Relaxed structures: Fm-3m VN(100) on F-43m BN(100)

8 cells of VN(100) on 10 of BN(100), with [010] along [02-1]; the film is strained by −1.5% and −1.5% in the plane and +1.1% along its normal. The learned potential PET-MAD placed the film on the substrate, for up to three pairs of terminations. DFT then relaxed up to 6 Å on each side of the interface, with the rest of the substrate held and the rest of the film rigid, and the same atoms of each slab alone.

The strained slab of Fm-3m VN(100) alone (48 N and 48 V atoms), relaxed in r2SCAN+rVV10:
96
Lattice="-2.5531 7.6592 0 -7.6592 -2.5531 0 0 0 24" pbc="T T F"
N -4.463 -0.715 6.585
N -3.201 1.844 6.613
N -8.307 4.397 6.613
N -1.91 4.391 6.585
N -7.022 0.563 6.824
N -4.469 5.669 6.824
N -0.644 0.567 6.855
N -5.751 3.121 6.855
V -6.312 -1.359 6.991
V -2.621 -0.047 6.98
V -5.059 1.148 6.977
V -7.727 2.506 6.98
V -1.34 2.517 6.99
V -3.759 3.748 6.991
V -6.446 5.07 6.99
V -2.506 6.254 6.977
V -4.494 -0.72 8.755
V -3.168 1.853 8.764
V -8.274 4.406 8.764
V -1.941 4.386 8.755
N -6.398 -1.351 8.902
N -2.589 -0.071 8.881
N -5.08 1.204 8.881
N -7.695 2.482 8.881
N -1.265 2.492 8.903
N -3.845 3.755 8.902
N -6.371 5.045 8.903
N -2.527 6.31 8.881
V -0.673 0.54 8.983
V -6.997 0.601 8.992
V -5.779 3.093 8.984
V -4.444 5.707 8.992
N -4.468 -0.697 10.877
N -3.193 1.822 10.88
N -8.3 4.376 10.88
N -1.915 4.409 10.877
N -7.027 0.551 10.99
N -0.633 0.576 10.994
N -5.739 3.129 10.994
N -4.474 5.657 10.99
V -6.297 -1.397 11.089
V -2.589 -0.061 11.059
V -5.069 1.187 11.06
V -7.695 2.492 11.059
V -1.362 2.526 11.084
V -3.744 3.709 11.089
V -6.469 5.078 11.084
V -2.516 6.293 11.06
N -6.389 -1.343 13.026
V -4.474 -0.705 13.026
N -2.559 -0.067 13.026
V -7.027 0.571 13.026
V -0.644 0.571 13.026
N -5.112 1.21 13.026
V -3.197 1.848 13.026
N -7.665 2.486 13.026
N -1.282 2.486 13.026
V -5.75 3.124 13.026
N -3.836 3.763 13.026
V -8.303 4.401 13.026
V -1.921 4.401 13.026
N -6.389 5.039 13.026
V -4.474 5.677 13.026
N -2.559 6.316 13.026
N -4.468 -0.707 15.069
N -7.021 0.57 15.069
N -0.639 0.57 15.069
N -3.192 1.846 15.069
N -5.745 3.123 15.069
N -8.298 4.399 15.069
N -1.915 4.399 15.069
N -4.468 5.676 15.069
V -6.385 -1.345 15.203
V -2.555 -0.068 15.203
V -5.108 1.209 15.203
V -7.661 2.485 15.203
V -1.278 2.485 15.203
V -3.832 3.762 15.203
V -6.385 5.038 15.203
V -2.555 6.315 15.203
V -4.479 -0.708 17.007
V -7.033 0.569 17.007
V -0.65 0.569 17.007
V -3.203 1.845 17.007
V -5.756 3.122 17.007
V -8.309 4.399 17.007
V -1.927 4.399 17.007
V -4.48 5.675 17.007
N -6.389 -1.345 17.273
N -2.56 -0.069 17.273
N -5.113 1.208 17.273
N -7.666 2.484 17.273
N -1.283 2.484 17.273
N -3.836 3.761 17.273
N -6.389 5.038 17.273
N -2.56 6.314 17.273

The interface (80 B, 128 N and 48 V atoms), relaxed in r2SCAN+rVV10:
256
Lattice="-2.5531 7.6592 0 -7.6592 -2.5531 0 0 0 40.32" pbc="T T F"
N -5.109 -1.272 6.635
N -7.662 1.281 6.635
N -2.555 1.281 6.635
N -5.109 3.834 6.635
N -2.556 6.387 6.635
B -6.102 -1.276 7.588
B -4.116 -1.275 7.588
B -8.655 1.277 7.588
B -6.669 1.278 7.588
B -3.549 1.277 7.588
B -1.563 1.278 7.588
B -9.222 3.831 7.588
B -6.102 3.83 7.588
B -4.116 3.831 7.588
B -3.549 6.383 7.588
N -6.384 0 8.413
N -3.83 0 8.413
N -1.278 0 8.413
N -8.937 2.553 8.413
N -6.383 2.553 8.413
N -3.831 2.553 8.413
N -1.277 2.553 8.413
N -8.936 5.106 8.413
N -6.384 5.106 8.413
N -3.83 5.106 8.413
B -7.659 -2.532 9.337
B -7.659 -0.02 9.338
B -5.106 0.021 9.337
B -2.553 -0.02 9.338
B -5.106 2.533 9.338
B -7.659 2.574 9.337
B -2.553 2.574 9.337
B -7.659 5.086 9.338
B -5.106 5.127 9.337
B -2.553 5.086 9.338
N -7.66 -1.277 10.228
N -5.107 -1.276 10.218
N -7.66 1.277 10.218
N -5.107 1.276 10.228
N -2.554 1.277 10.218
N -7.66 3.829 10.228
N -5.107 3.83 10.218
N -2.554 3.829 10.228
N -5.107 6.383 10.228
N -2.554 6.383 10.218
B -6.383 -1.276 11.127
B -3.83 -1.276 11.127
B -6.383 1.276 11.127
B -3.83 1.276 11.127
B -1.276 1.277 11.127
B -8.936 3.83 11.127
B -6.383 3.83 11.127
B -3.83 3.83 11.127
B -1.276 3.83 11.127
B -3.83 6.383 11.127
N -6.383 0 12.03
N -3.83 0 12.03
N -1.276 0 12.03
N -8.936 2.553 12.03
N -6.383 2.553 12.03
N -3.83 2.553 12.03
N -1.276 2.553 12.03
N -8.936 5.106 12.03
N -6.383 5.106 12.03
N -3.83 5.106 12.03
B -7.659 0 12.933
B -5.106 0 12.933
B -2.553 0 12.933
B 0 0 12.933
B -7.659 2.553 12.933
B -5.106 2.553 12.933
B -2.553 2.553 12.933
B -7.659 5.106 12.933
B -5.106 5.106 12.933
B -2.553 5.106 12.933
N -7.659 -1.276 13.835
N -5.106 -1.276 13.835
N -7.659 1.276 13.835
N -5.106 1.277 13.835
N -2.553 1.276 13.835
N -7.659 3.83 13.835
N -5.106 3.83 13.835
N -2.553 3.83 13.835
N -5.106 6.383 13.835
N -2.553 6.383 13.835
B -6.383 -1.276 14.738
B -3.83 -1.276 14.738
B -6.383 1.276 14.738
B -3.83 1.276 14.738
B -1.276 1.277 14.738
B -8.936 3.83 14.738
B -6.383 3.83 14.738
B -3.83 3.83 14.738
B -1.276 3.83 14.738
B -3.83 6.383 14.738
N -6.383 0 15.641
N -3.83 0 15.641
N -1.276 0 15.641
N -8.936 2.553 15.641
N -6.383 2.553 15.641
N -3.83 2.553 15.641
N -1.276 2.553 15.641
N -8.936 5.106 15.641
N -6.383 5.106 15.641
N -3.83 5.106 15.641
B -7.659 0 16.543
B -5.106 0 16.543
B -2.553 0 16.543
B 0 0 16.543
B -7.659 2.553 16.543
B -5.106 2.553 16.543
B -2.553 2.553 16.543
B -7.659 5.106 16.543
B -5.106 5.106 16.543
B -2.553 5.106 16.543
N -7.655 -1.276 17.444
N -5.103 -1.278 17.434
N -7.661 1.278 17.435
N -5.106 1.275 17.443
N -2.55 1.276 17.437
N -5.102 3.829 17.446
N -2.559 3.834 17.45
N -5.102 6.381 17.446
N -2.551 6.382 17.449
N -7.657 3.83 17.463
B -6.365 -1.277 18.343
B -3.838 -1.277 18.34
B -8.926 1.279 18.342
B -6.398 1.276 18.34
B -3.816 1.273 18.338
B -1.286 1.281 18.34
B -8.959 3.831 18.362
B -6.353 3.828 18.357
B -3.846 3.827 18.358
B -3.814 6.387 18.353
N -6.39 0 19.249
N -3.823 -0.007 19.25
N -1.278 0.021 19.254
N -8.945 2.532 19.279
N -6.373 2.529 19.267
N -3.831 2.531 19.254
N -1.286 2.564 19.251
N -8.944 5.128 19.27
N -6.372 5.13 19.271
N -3.828 5.107 19.271
B -7.677 -2.272 20.127
B -2.543 -0.255 20.07
B -7.669 -0.246 20.079
B -5.106 0.231 20.077
B -5.093 2.266 20.119
B -7.656 2.821 20.071
B -2.568 2.803 20.072
B -2.577 4.845 20.149
B -7.655 4.857 20.073
B -5.082 5.373 20.136
N -7.634 3.837 21.002
N -7.699 -1.223 21.105
N -5.083 1.224 21.098
N -2.652 3.768 21.098
N -5.019 6.432 21.096
N -2.594 1.269 22.871
V -4.547 0.848 23.024
V -0.642 1.683 23.079
V -3.022 3.297 23.092
V -4.647 6.912 23.098
N -5.117 2.619 23.163
N -2.581 7.56 23.161
N -6.405 -0.012 23.27
N -8.88 1.281 23.259
N -3.855 5.08 23.258
N -6.478 6.341 23.268
V -5.801 -1.875 23.44
V -7.011 1.873 23.446
V -9.551 3.282 23.428
N -7.699 3.814 23.405
V -5.862 4.322 23.415
V -2.535 1.232 24.896
V -0.117 0.008 25.184
N -4.449 0.66 25.214
N -0.668 1.899 25.248
V -5.15 2.527 25.187
N -3.229 3.092 25.249
V -3.765 5.016 25.238
V -3.901 -1.23 25.276
V -6.318 -0.053 25.286
N -9.575 3.203 25.346
V -1.389 3.779 25.266
N -5.729 4.477 25.34
N -4.514 6.982 25.25
N -7.062 1.834 25.354
V -7.6 3.762 25.416
N -8.341 5.675 25.363
N -2.597 1.244 27.278
N -5.102 2.529 27.33
N -2.568 7.646 27.318
V -1.91 -0.613 27.408
N -6.431 -0.023 27.366
V -4.488 0.594 27.356
V -6.991 1.941 27.421
V -0.727 1.864 27.41
V -3.195 3.15 27.375
N -7.733 3.799 27.415
N -1.281 3.808 27.356
V -5.82 4.424 27.411
N -3.891 5.072 27.36
V -8.315 5.726 27.433
V -2.014 5.715 27.418
N -6.391 6.362 27.36
V -6.413 -0.03 29.403
N -4.498 0.608 29.403
V -2.583 1.246 29.403
N -7.051 1.885 29.403
N -0.669 1.885 29.403
V -5.136 2.523 29.403
N -3.222 3.161 29.403
V -7.689 3.799 29.403
V -1.307 3.799 29.403
N -5.775 4.438 29.403
V -3.86 5.076 29.403
N -8.328 5.714 29.403
N -1.945 5.714 29.403
V -6.413 6.352 29.403
N -4.498 6.991 29.403
V -2.583 7.629 29.403
N -6.407 -0.032 31.446
N -2.578 1.245 31.446
N -5.131 2.521 31.446
N -7.684 3.798 31.446
N -1.301 3.798 31.446
N -3.854 5.074 31.446
N -6.407 6.351 31.446
N -2.578 7.627 31.446
V -4.494 0.607 31.58
V -7.047 1.883 31.58
V -0.665 1.883 31.58
V -3.218 3.16 31.58
V -5.771 4.436 31.58
V -8.324 5.713 31.58
V -1.941 5.713 31.58
V -4.494 6.99 31.58
V -6.419 -0.033 33.384
V -2.589 1.244 33.384
V -5.142 2.521 33.384
V -7.695 3.797 33.384
V -1.313 3.797 33.384
V -3.866 5.074 33.384
V -6.419 6.35 33.384
V -2.589 7.627 33.384
N -4.499 0.606 33.65
N -7.052 1.883 33.65
N -0.67 1.883 33.65
N -3.223 3.159 33.65
N -5.776 4.436 33.65
N -8.329 5.712 33.65
N -1.946 5.712 33.65
N -4.499 6.989 33.65
